Relaxed structures from a DFT study of interstitial O near the interface of amorphous Al2O3 on amorphous InGa3Zn2O8

They can include metastable forms and reference structures, such as a clean host or a free molecule. Learned potentials proposed many of the starting structures, and made any amorphous part.

A periodic cell (Al52Ga30In10O159Zn20, charge -2), relaxed in HSE06:
271
Lattice="11 0 0 0 11 0 0 0 25.3497" pbc="T T T"
Al 0.366 0.827 0.056
Ga 8.262 3.81 0.16
O 7.881 9.276 0.328
O 0.285 9.888 0.32
In 2.473 3.919 0.419
Zn 3.455 0.726 0.661
O 5.551 7.226 0.731
Zn 8.172 0.839 0.894
Ga 9.587 9.099 0.902
Ga 5.498 5.253 0.959
Ga 3.416 7.336 0.999
O 5.703 3.233 1.219
O 8.914 5.334 1.24
O 3.643 5.476 1.179
In 10.92 6.183 1.208
O 1.497 7.695 1.194
O 8.879 2.747 1.645
O 2.966 2.345 1.707
Zn 10.845 2.916 1.716
O 3.254 10.168 1.776
O 0.441 1.063 1.907
Zn 1.441 9.605 1.9
O 6.532 0.479 2.084
O 9.111 10.512 2.236
O 9.878 7.77 2.336
O 0.663 4.519 2.396
Ga 6.029 2.12 2.598
Zn 8.291 6.456 2.744
O 5.964 5.538 2.8
O 3.902 7.849 2.78
O 7.238 8.01 3.141
Ga 10.386 0.36 3.243
Zn 8.546 3.789 3.205
Ga 5.596 7.316 3.31
In 7.308 10.036 3.348
Ga 2.79 2.024 3.466
Ga 3.83 9.912 3.474
O 0.43 9.792 3.648
O 4.64 2.542 3.867
Zn 4.739 4.578 3.882
O 7.238 2.505 3.991
O 0.959 6.754 3.993
Ga 10.691 8.068 3.976
Ga 1.242 4.852 4.106
O 2.862 0.385 4.198
O 8.672 5.285 4.318
Zn 2.811 7.168 4.336
O 5.436 9.823 4.34
O 10.038 1.778 4.396
O 1.76 2.992 4.598
O 3.103 5.235 4.699
O 8.545 10.675 4.972
O 2.991 8.944 5.061
Ga 8.3 1.535 5.211
O 5.16 7.262 5.16
Zn 1.62 10.331 5.169
Ga 5.503 2.492 5.548
O 5.886 4.308 5.627
O 10.006 8.031 5.654
Zn 10.696 2.927 5.894
O 0.519 4.713 5.861
Ga 4.671 8.898 5.952
O 6.657 1.219 6.179
In 7.798 5 6.207
Zn 4.798 5.892 6.412
O 8.745 2.892 6.519
In 2.45 3.881 6.521
Zn 10.734 6.354 6.6
O 4.068 2.481 6.743
In 9.086 9.589 6.697
O 0.554 10.316 6.722
O 4.568 10.465 6.992
O 7.074 9.188 7.253
Ga 6.331 10.853 7.408
O 0.97 2.494 7.477
O 9.166 5.75 7.485
O 1.298 7.091 7.517
O 3.618 5.123 7.749
O 6.293 6.035 7.673
Zn 1.484 0.616 7.791
O 4.216 8.072 7.798
Ga 0.828 8.781 7.811
O 8.829 0.274 8.111
Ga 4.446 1.946 8.448
In 8.037 2.248 8.489
O 10.086 8.884 8.498
O 6.122 1.193 8.736
Zn 2.861 6.729 8.714
Ga 3.867 9.802 8.657
In 6.161 7.845 8.796
O 3.159 0.751 8.877
O 2.035 9.558 8.91
Ga 5.431 4.858 8.952
O 7.109 4.013 9.083
Ga 0.37 2.763 9.238
Zn 8.764 5.15 9.252
O 9.651 3.241 9.553
O 5.477 9.728 9.642
O 0.256 0.891 9.709
O 4.47 3.323 9.657
Ga 9.588 10.966 9.81
O 1.593 3.978 9.884
Ga 9.481 7.942 9.948
O 4.861 6.316 9.994
O 7.764 7.347 9.995
Zn 1.949 0.072 10.372
O 10.042 6.263 10.389
Zn 6.306 0.268 10.58
O 8.228 1.042 10.594
O 2.079 6.93 10.639
Ga 3.076 3.369 10.851
O 9.784 9.503 11.016
In 0.704 5.423 11.224
O 2.997 9.803 11.335
O 2.446 1.757 11.512
In 9.174 2.621 11.712
Zn 7.848 6.336 11.766
Ga 4.463 6.374 11.799
Ga 2.208 8.288 11.907
O 5.346 1.028 12.094
O 10.968 3.591 12.103
O 3.591 4.672 12.062
O 8.183 4.471 12.152
O 6.093 6.932 12.447
Zn 3.725 0.126 12.545
O 10.327 1.064 12.834
Ga 1.107 1.519 12.827
Ga 9.869 9.128 12.879
O 3.51 7.482 12.99
O 8.515 7.865 12.981
O 0.64 8.348 12.994
O 0.692 5.679 13.312
Ga 6.22 1.853 13.447
O 2.034 0.054 13.524
O 8.063 2.119 13.625
Ga 6.769 8.251 13.6
O 6.016 3.661 13.707
Zn 4.146 4.14 13.798
Al 7.837 4.11 13.847
O 6.585 10.048 13.818
Al 0.181 4.095 13.883
O 1.412 2.813 14.024
Al 0.745 7.099 14.293
O 9.724 10.035 14.472
Ga 9.47 0.953 14.604
O 9.544 4.071 14.607
O 7.504 5.623 14.809
Al 3.792 7.528 14.846
O 4.233 5.725 15.027
O 5.54 1.363 15.145
O 5.798 7.623 15.132
O 3.497 9.329 15.104
Al 2.126 10.487 15.169
O 2.137 6.853 15.283
O 10.364 7.291 15.326
Al 6.509 10.846 15.362
O 3.344 3.46 15.526
Al 5.898 5.816 15.667
Al 8.81 6.496 15.725
O 10.587 1.959 15.85
Al 1.535 2.553 15.807
O 0.878 4.339 15.815
O 8.09 0.422 15.916
Al 2.572 5.169 15.864
O 2.357 1 16.027
Al 10.007 8.997 15.982
O 0.78 9.636 15.966
O 8.302 8.205 16.076
Al 4.84 2.716 16.194
Al 9.837 3.586 16.393
O 5.865 4.148 16.506
O 5.829 9.79 16.562
Al 6.683 8.218 16.812
Al 4.169 9.35 16.787
O 9.046 5.21 16.943
O 8.161 2.911 16.965
O 4.094 7.637 17.026
O 6.74 6.381 17.221
Al 7.383 4.461 17.395
Al 8.026 1.248 17.499
O 2.644 5.324 17.61
O 2.963 10.218 17.576
O 4.389 1.974 17.677
O 1.641 2.617 17.741
Al 1.222 9.641 17.705
Al 2.776 1.047 17.902
O 10.242 9.134 17.909
O 10.425 3.497 18.187
Al 2.923 6.995 18.169
O 1.47 7.996 18.237
O 6.624 0.676 18.348
O 9.508 0.85 18.372
Al 1.274 4.359 18.35
O 1.029 0.245 18.483
Al 0.041 1.823 18.49
O 0.205 5.751 18.546
O 6.971 8.52 18.537
Al 9.57 5.079 18.992
Al 7.359 6.828 19.017
Al 10.862 7.443 18.982
O 7.611 4.819 19.116
O 9.113 6.89 19.126
Al 5.256 1.554 19.212
Al 9.562 10.268 19.188
O 3.44 0.952 19.647
O 4.753 9.348 19.571
Al 6.486 9.95 19.648
O 3.518 6.803 19.79
O 1.926 4.258 20.082
O 0.568 1.857 20.206
O 6.053 2.904 20.173
O 6.046 6.45 20.165
O 8.148 10.292 20.157
Al 1.134 0.099 20.392
O 10.726 10.017 20.431
O 5.702 0.462 20.625
Al 6.206 4.678 20.595
Al 5.034 7.893 20.631
O 2.273 9.72 20.582
O 9.89 4.681 20.703
O 0.378 7.385 20.67
Al 3.913 10.517 20.667
Al 3.025 5.491 20.831
Al 1.355 2.998 21.232
O 6.469 8.902 21.317
O 4.417 4.574 21.391
Al 1.894 8.11 21.516
Al 6.61 1.778 21.597
Al 0.185 5.768 21.586
O 3.753 8.192 21.891
Al 7.943 9.869 21.916
O 1.948 6.216 22
O 8.247 2.444 22.054
O 7.267 4.933 22.059
O 0.981 0.298 22.201
O 2.699 2.381 22.244
Al 8.923 4.179 22.177
Al 10.641 9.93 22.255
O 0.537 3.952 22.425
O 9.21 8.687 22.443
O 9.313 0.042 22.495
O 3.91 10.904 22.509
Al 4.109 3.373 22.666
O 9.939 5.928 22.836
O 6.947 0.233 22.851
O 5.594 2.506 22.853
Al 2.427 0.744 23.02
O 0.921 8.767 22.983
O 5.064 6.416 23.414
Al 8.565 1.289 23.486
Al 6.619 5.774 23.471
Al 9.303 7.363 23.537
Al 4.276 7.923 23.519
Al 5.359 10.828 23.575
O 9.339 3.809 23.984
Al 0.079 4.046 24.094
O 7.636 7.087 24.07
O 5.474 9.137 24.116
O 4.02 3.546 24.418
O 2.007 0.589 24.691
O 2.943 8.063 24.657
Al 1.097 8.397 24.75
O 7.437 2.123 24.799
Al 5.658 2.596 24.758
O 4.998 0.913 24.902
O 9.67 0.902 24.893
O 6.634 4.667 24.874
O 0.971 5.255 25.003
O 10.332 7.695 24.97
Al 6.659 8.211 25.086
O 0.63 2.734 25.194

A periodic cell (Al52Ga30In10O159Zn20, charge -2), relaxed in HSE06:
271
Lattice="11 0 0 0 11 0 0 0 25.3497" pbc="T T T"
Al 0.309 0.807 0.133
Ga 8.284 3.841 0.089
In 2.475 3.976 0.346
O 7.879 9.274 0.32
O 0.139 10.068 0.499
Zn 3.431 0.791 0.671
O 5.569 7.162 0.652
Zn 8.163 0.941 0.936
Ga 9.584 9.155 0.913
Ga 5.524 5.214 0.967
Ga 3.504 7.296 0.989
O 5.704 3.239 1.198
O 3.666 5.434 1.209
O 8.957 5.393 1.2
O 1.572 7.678 1.163
In 10.93 6.273 1.332
O 8.808 2.835 1.629
Zn 10.769 3.101 1.614
O 2.986 2.418 1.687
Zn 1.474 9.541 1.74
O 3.258 10.203 1.748
O 0.421 1.302 1.902
O 6.472 0.507 2.072
O 9.055 10.631 2.259
O 0.683 4.615 2.4
O 9.858 7.849 2.378
Ga 5.976 2.14 2.603
Zn 8.295 6.498 2.73
O 5.975 5.555 2.807
O 3.944 7.861 2.752
O 7.227 8.052 3.113
Ga 10.416 0.45 3.18
Zn 8.464 3.826 3.213
In 7.284 10.084 3.348
Ga 2.743 2.088 3.431
Ga 5.611 7.331 3.352
Ga 3.817 9.979 3.453
O 0.434 9.879 3.608
O 4.606 2.596 3.866
Zn 4.701 4.621 3.869
O 7.204 2.512 3.991
O 0.931 6.828 3.977
Ga 10.693 8.181 3.999
Ga 1.232 4.917 4.121
O 2.853 0.452 4.174
O 8.64 5.324 4.311
Zn 2.792 7.224 4.274
O 5.412 9.862 4.339
O 10.014 1.786 4.421
O 1.743 3.053 4.593
O 3.086 5.305 4.7
O 2.975 8.991 5.018
O 8.459 10.692 5.018
Zn 1.603 10.391 5.135
Ga 8.278 1.554 5.218
O 5.167 7.3 5.179
Ga 5.472 2.535 5.545
O 5.855 4.349 5.62
O 10.016 8.095 5.678
Zn 10.669 2.969 5.878
O 0.494 4.76 5.862
Ga 4.638 8.933 5.941
O 6.628 1.278 6.205
In 7.768 5.029 6.209
Zn 4.762 5.928 6.42
O 8.717 2.934 6.514
In 2.423 3.912 6.529
Zn 10.708 6.395 6.607
O 4.041 2.509 6.75
In 9.051 9.621 6.713
O 0.58 10.354 6.721
O 4.539 10.489 6.994
O 7.05 9.217 7.284
Ga 6.304 10.883 7.392
O 0.943 2.532 7.473
O 9.132 5.798 7.483
O 1.263 7.124 7.536
O 6.265 6.053 7.68
Zn 1.487 0.665 7.774
O 3.587 5.15 7.756
O 4.192 8.09 7.786
Ga 0.814 8.823 7.81
O 8.825 0.312 8.103
Ga 4.428 1.96 8.449
In 8.013 2.266 8.483
O 10.072 8.944 8.522
O 6.099 1.198 8.748
Zn 2.831 6.757 8.722
Ga 3.848 9.812 8.659
In 6.139 7.861 8.804
O 3.135 0.768 8.879
O 2.026 9.552 8.937
Ga 5.407 4.875 8.955
O 7.087 4.029 9.083
Ga 0.346 2.775 9.24
Zn 8.745 5.165 9.244
O 9.627 3.256 9.553
O 0.242 0.905 9.711
O 4.45 3.337 9.658
O 5.439 9.726 9.665
Ga 9.583 10.962 9.796
O 1.575 3.981 9.894
O 4.841 6.332 10
O 7.751 7.358 9.998
Ga 9.469 7.955 9.952
Zn 1.928 0.072 10.37
O 10.029 6.272 10.388
Zn 6.292 0.265 10.581
O 8.217 1.032 10.594
O 2.066 6.929 10.657
Ga 3.059 3.371 10.857
O 9.776 9.508 11.03
In 0.685 5.426 11.229
O 2.969 9.81 11.356
O 2.438 1.758 11.527
In 9.159 2.606 11.709
Zn 7.844 6.327 11.764
Ga 4.453 6.374 11.806
Ga 2.2 8.287 11.922
O 5.337 1.021 12.102
O 10.954 3.582 12.097
O 3.583 4.669 12.071
O 8.181 4.462 12.162
O 6.089 6.917 12.453
Zn 3.711 0.13 12.551
O 10.321 1.061 12.846
Ga 1.101 1.513 12.84
Ga 9.862 9.118 12.885
O 3.505 7.479 13.004
O 8.514 7.848 12.989
O 0.632 8.334 13.011
O 0.675 5.661 13.327
O 2.027 0.055 13.546
Ga 6.215 1.838 13.456
O 8.057 2.104 13.634
Ga 6.766 8.236 13.603
O 6.013 3.646 13.716
Zn 4.147 4.131 13.801
O 6.585 10.033 13.823
Al 0.154 4.075 13.867
Al 7.833 4.094 13.854
O 1.388 2.812 14.044
Al 0.739 7.082 14.305
O 9.721 10.02 14.479
Ga 9.464 0.937 14.612
O 9.539 4.046 14.62
O 7.505 5.604 14.819
Al 3.789 7.514 14.862
O 4.235 5.709 15.035
O 5.803 7.607 15.137
O 3.485 9.316 15.118
O 5.538 1.347 15.154
Al 2.116 10.475 15.185
O 2.133 6.824 15.288
O 10.364 7.273 15.347
Al 6.507 10.829 15.366
O 3.339 3.441 15.529
Al 5.899 5.801 15.674
Al 8.809 6.477 15.738
Al 1.513 2.526 15.826
O 8.089 0.397 15.929
O 10.582 1.935 15.864
O 0.87 4.309 15.886
Al 2.572 5.143 15.869
O 2.35 0.984 16.048
Al 10.004 8.983 15.992
O 0.766 9.633 15.989
O 8.304 8.19 16.085
Al 4.834 2.697 16.201
Al 9.841 3.561 16.41
O 5.863 4.13 16.513
O 5.826 9.774 16.567
Al 6.684 8.206 16.815
Al 4.166 9.34 16.799
O 9.045 5.181 16.948
O 8.161 2.877 16.974
O 4.098 7.622 17.014
O 6.745 6.365 17.227
Al 7.388 4.428 17.392
Al 8.027 1.214 17.516
O 2.654 5.305 17.614
O 2.955 10.199 17.59
O 4.391 1.948 17.684
Al 1.219 9.625 17.726
O 1.628 2.582 17.77
Al 2.772 1.025 17.924
O 10.242 9.105 17.939
O 10.407 3.464 18.228
Al 2.929 6.979 18.154
O 1.469 7.964 18.209
Al 1.265 4.337 18.318
O 6.628 0.626 18.368
O 9.505 0.82 18.401
O 1.02 0.22 18.527
Al 0.037 1.796 18.54
O 0.189 5.716 18.549
O 6.996 8.509 18.538
Al 9.56 5.052 19.014
Al 7.365 6.81 19.009
Al 10.86 7.418 18.955
O 7.619 4.772 19.113
O 9.113 6.859 19.13
Al 5.25 1.505 19.217
Al 9.559 10.238 19.224
O 4.767 9.318 19.56
O 3.451 0.918 19.657
Al 6.495 9.928 19.655
O 3.542 6.793 19.769
O 1.919 4.246 20.054
O 6.055 6.406 20.141
O 6.084 2.837 20.165
O 8.149 10.298 20.203
O 0.555 1.827 20.269
Al 1.115 0.06 20.44
O 10.708 9.986 20.48
O 5.681 0.404 20.64
Al 6.206 4.627 20.558
O 0.419 7.35 20.625
Al 5.059 7.856 20.615
O 2.265 9.687 20.561
Al 3.909 10.466 20.685
O 9.846 4.703 20.768
Al 3.058 5.455 20.777
Al 1.369 3.008 21.238
O 4.425 4.501 21.317
O 6.491 8.848 21.307
Al 0.252 5.761 21.539
Al 1.94 8.073 21.478
Al 6.595 1.69 21.593
O 3.788 8.231 21.858
Al 7.957 9.786 21.936
O 8.27 2.291 22.02
O 7.283 4.844 22.015
O 2.031 6.216 21.958
Al 8.852 3.977 22.096
O 2.696 2.349 22.228
O 0.988 0.183 22.255
Al 10.676 9.804 22.311
O 0.615 4.035 22.398
O 9.227 8.563 22.365
O 3.879 10.889 22.546
Al 4.117 3.338 22.626
O 9.321 10.877 22.667
O 5.602 2.474 22.831
O 6.937 0.183 22.855
O 10.292 6.048 22.997
O 0.961 8.583 22.99
Al 2.398 0.75 23.061
O 5.163 6.393 23.203
Al 6.687 5.733 23.424
Al 8.552 1.208 23.513
Al 4.357 7.863 23.452
Al 9.361 7.373 23.589
Al 5.343 10.803 23.592
O 9.297 3.97 23.872
Al 0.021 4.545 23.972
O 7.687 7.046 24.056
O 5.492 9.103 24.108
O 4.038 3.575 24.371
Al 1.211 7.632 24.555
O 3.042 7.808 24.59
O 1.926 0.822 24.732
Al 5.656 2.596 24.736
O 7.432 2.125 24.763
O 6.639 4.656 24.846
O 4.973 0.919 24.893
O 9.697 1.125 24.905
O 1.06 5.762 24.865
O 10.329 7.76 25.032
Al 6.695 8.181 25.07
O 0.587 3.279 25.173

A periodic cell (Al52Ga30In10O159Zn20, charge +2), relaxed in HSE06:
271
Lattice="11 0 0 0 11 0 0 0 25.3497" pbc="T T T"
In 2.652 3.944 0.247
Ga 8.289 3.904 0.154
O 7.797 9.334 0.195
O 0.232 9.847 0.252
Zn 7.095 0.149 0.498
Zn 3.541 0.627 0.598
O 5.609 7.204 0.737
Ga 5.535 5.294 0.922
Ga 9.514 9.028 0.937
Ga 3.376 7.352 0.984
O 5.627 3.14 1.128
O 3.676 5.482 1.111
O 8.919 5.352 1.155
In 10.912 6.158 1.248
O 1.46 7.674 1.177
O 0.211 0.875 1.746
O 2.717 2.394 1.713
Zn 0.561 2.721 1.727
O 8.947 2.958 1.789
O 3.207 10.169 1.756
Zn 1.363 9.713 1.886
O 6.114 0.253 2.187
O 8.97 10.349 2.207
O 8.323 1.841 2.301
O 9.844 7.694 2.335
Ga 5.862 2.011 2.489
O 0.353 4.407 2.625
O 6.002 5.514 2.747
O 3.91 7.853 2.72
Zn 8.207 6.294 2.783
O 7.253 7.957 3.11
Ga 10.193 0.302 3.211
Ga 5.594 7.313 3.265
O 7.54 2.299 3.424
Ga 3.854 9.901 3.44
Ga 2.852 2.05 3.528
Zn 9.582 3.878 3.475
In 7.292 9.966 3.461
O 0.37 9.802 3.621
O 4.7 2.549 3.847
Zn 4.823 4.621 3.928
O 0.975 6.72 3.905
Ga 10.688 8.037 3.958
O 2.895 0.384 4.159
Ga 1.312 4.854 4.187
O 10.065 1.953 4.3
Zn 2.822 7.169 4.293
O 8.698 5.253 4.371
O 5.431 9.728 4.365
O 1.823 3.006 4.643
O 3.144 5.244 4.663
O 8.743 10.756 4.859
O 2.971 8.947 4.999
O 5.112 7.206 5.098
Zn 1.603 10.339 5.121
Ga 8.372 1.57 5.182
Ga 5.371 2.459 5.632
O 5.955 4.2 5.574
O 10.035 8.026 5.644
O 6.629 1.161 5.828
O 0.538 4.709 5.907
Ga 4.621 8.85 5.944
Zn 10.681 2.939 6.064
In 7.801 5.02 6.264
Zn 4.791 5.893 6.405
O 8.714 2.867 6.487
In 2.413 3.878 6.646
Zn 10.758 6.379 6.65
In 9.208 9.637 6.693
O 0.577 10.308 6.702
O 3.999 2.442 6.797
O 4.567 10.472 6.932
O 7.162 9.248 7.145
Ga 6.339 10.868 7.231
O 0.969 2.468 7.525
O 9.228 5.69 7.505
O 1.369 7.085 7.498
O 6.321 6.04 7.605
O 3.664 5.111 7.747
O 4.273 8.08 7.747
Zn 1.501 0.577 7.848
Ga 0.887 8.77 7.808
O 8.956 0.319 8.051
O 6.188 1.204 8.544
Ga 4.488 1.941 8.505
In 8.086 2.236 8.533
O 10.145 8.887 8.5
Ga 3.917 9.832 8.635
Zn 2.928 6.739 8.735
In 6.228 7.866 8.743
O 3.218 0.743 8.922
O 2.087 9.588 8.875
O 7.15 4.029 9.025
Ga 5.48 4.869 8.952
Ga 0.407 2.75 9.325
Zn 8.814 5.153 9.292
O 9.674 3.229 9.549
O 5.535 9.733 9.585
O 0.308 0.875 9.737
O 4.54 3.328 9.678
O 1.663 3.99 9.838
Ga 9.643 10.94 9.776
O 4.878 6.34 9.941
O 7.809 7.309 9.937
Ga 9.52 7.937 9.947
Zn 2.003 0.085 10.42
O 10.101 6.27 10.385
O 8.237 1.014 10.528
Zn 6.348 0.221 10.56
O 2.147 6.958 10.637
Ga 3.122 3.377 10.854
O 9.801 9.5 11.004
In 0.784 5.449 11.184
O 3.038 9.802 11.349
O 2.467 1.794 11.54
In 9.158 2.584 11.696
Zn 7.865 6.329 11.761
Ga 4.462 6.396 11.76
Ga 2.229 8.305 11.936
O 5.36 1.028 12.033
O 0.003 3.557 11.968
O 3.585 4.704 12.045
O 8.233 4.463 12.139
O 6.102 6.933 12.391
Zn 3.755 0.119 12.574
O 10.335 1.108 12.841
Ga 1.123 1.559 12.845
Ga 9.877 9.109 12.863
O 3.523 7.474 12.994
O 8.514 7.863 12.953
O 0.653 8.331 13.005
O 0.643 5.652 13.288
Ga 6.206 1.872 13.397
O 2.024 0.08 13.518
Ga 6.755 8.253 13.544
O 8.051 2.112 13.6
O 6.018 3.68 13.658
Al 0.078 4.06 13.694
Al 7.841 4.1 13.828
Zn 4.149 4.167 13.782
O 6.559 10.046 13.767
O 1.309 2.869 14.08
Al 0.726 7.06 14.29
O 9.739 10.035 14.442
Ga 9.469 0.95 14.593
O 9.564 4.027 14.592
O 7.527 5.614 14.789
Al 3.769 7.502 14.84
O 4.239 5.716 15.034
O 5.529 1.369 15.094
O 5.802 7.621 15.091
O 3.405 9.309 15.086
Al 2.046 10.482 15.155
O 2.119 6.788 15.272
O 10.354 7.288 15.332
Al 6.493 10.852 15.304
O 3.329 3.441 15.499
Al 5.912 5.799 15.628
Al 8.794 6.504 15.742
O 8.083 0.387 15.895
O 10.571 1.908 15.895
Al 1.485 2.524 15.852
Al 2.591 5.131 15.894
O 2.328 0.972 16.041
Al 9.99 9.001 15.952
O 0.722 9.657 16.034
O 0.893 4.285 16.126
O 8.303 8.229 16.084
Al 4.83 2.706 16.159
Al 9.883 3.574 16.392
O 5.873 4.129 16.469
O 5.779 9.817 16.512
Al 6.632 8.227 16.727
Al 4.115 9.373 16.726
O 8.17 2.876 16.948
O 9.051 5.185 16.931
O 4.11 7.663 17.003
O 6.756 6.384 17.171
Al 7.39 4.419 17.353
Al 8.056 1.216 17.463
O 2.716 5.317 17.636
O 2.959 10.21 17.636
O 4.402 1.951 17.651
O 1.631 2.53 17.811
Al 1.211 9.627 17.764
Al 2.774 1.036 17.91
O 10.267 9.108 18.079
O 10.393 3.464 18.214
Al 1.249 4.35 18.214
Al 2.956 6.992 18.151
O 1.492 7.969 18.241
O 6.629 0.625 18.326
O 9.444 0.805 18.477
Al 0.01 1.801 18.54
O 6.926 8.549 18.455
O 0.97 0.195 18.596
O 0.202 5.745 18.56
Al 9.562 5.065 18.941
Al 7.341 6.85 18.918
Al 10.841 7.439 18.937
O 7.59 4.79 19.077
O 9.082 6.869 19.09
Al 5.232 1.554 19.194
Al 9.531 10.23 19.319
Al 6.467 10.078 19.363
O 3.515 0.933 19.654
O 4.822 9.364 19.663
O 3.555 6.818 19.785
O 1.919 4.264 20.042
O 6.048 2.925 20.111
O 6.069 6.47 20.107
O 8.04 10.049 20.22
O 0.524 1.873 20.266
Al 1.027 0.131 20.473
Al 6.245 4.716 20.481
O 5.843 0.476 20.63
Al 4.986 7.841 20.641
O 2.169 9.743 20.594
Al 3.832 10.464 20.646
O 9.886 4.692 20.669
O 0.274 7.484 20.664
Al 3.003 5.486 20.777
O 10.498 10.281 20.76
Al 1.346 3.053 21.205
Al 6.688 1.845 21.428
O 4.448 4.601 21.351
Al 0.132 5.825 21.508
Al 1.801 8.133 21.517
O 6.288 8.607 21.683
O 1.883 6.23 21.923
O 3.651 8.201 21.883
Al 7.685 9.557 21.881
O 8.339 2.341 21.985
O 7.258 4.861 22.02
Al 8.967 4.232 22.135
O 2.732 2.416 22.193
O 1.036 0.356 22.281
O 0.49 3.95 22.433
Al 4.209 3.316 22.526
O 3.962 10.938 22.459
Al 10.676 10.126 22.567
O 9.159 9.018 22.712
O 5.706 2.408 22.805
O 9.861 6.006 22.755
O 7.204 0.068 22.898
Al 2.509 0.808 23.003
O 0.861 8.781 23.032
Al 6.609 5.76 23.398
Al 5.446 10.774 23.421
Al 8.501 1.347 23.468
O 5.051 6.407 23.492
Al 9.304 7.44 23.527
Al 4.244 7.921 23.478
O 9.98 0.439 23.868
O 9.297 3.769 23.947
O 7.635 7.067 24.021
Al 0.058 3.903 24.096
O 5.399 9.156 24.159
O 4.104 3.427 24.296
O 2.917 8.026 24.641
O 2.107 0.576 24.678
Al 5.752 2.6 24.691
O 6.626 4.569 24.809
Al 1.075 8.364 24.773
O 5.223 0.812 24.889
O 7.58 1.969 24.901
O 10.286 7.652 24.999
Al 6.606 8.156 25.001
O 0.464 2.52 25.1
O 0.944 5.048 25.117
Al 0.345 0.684 25.181
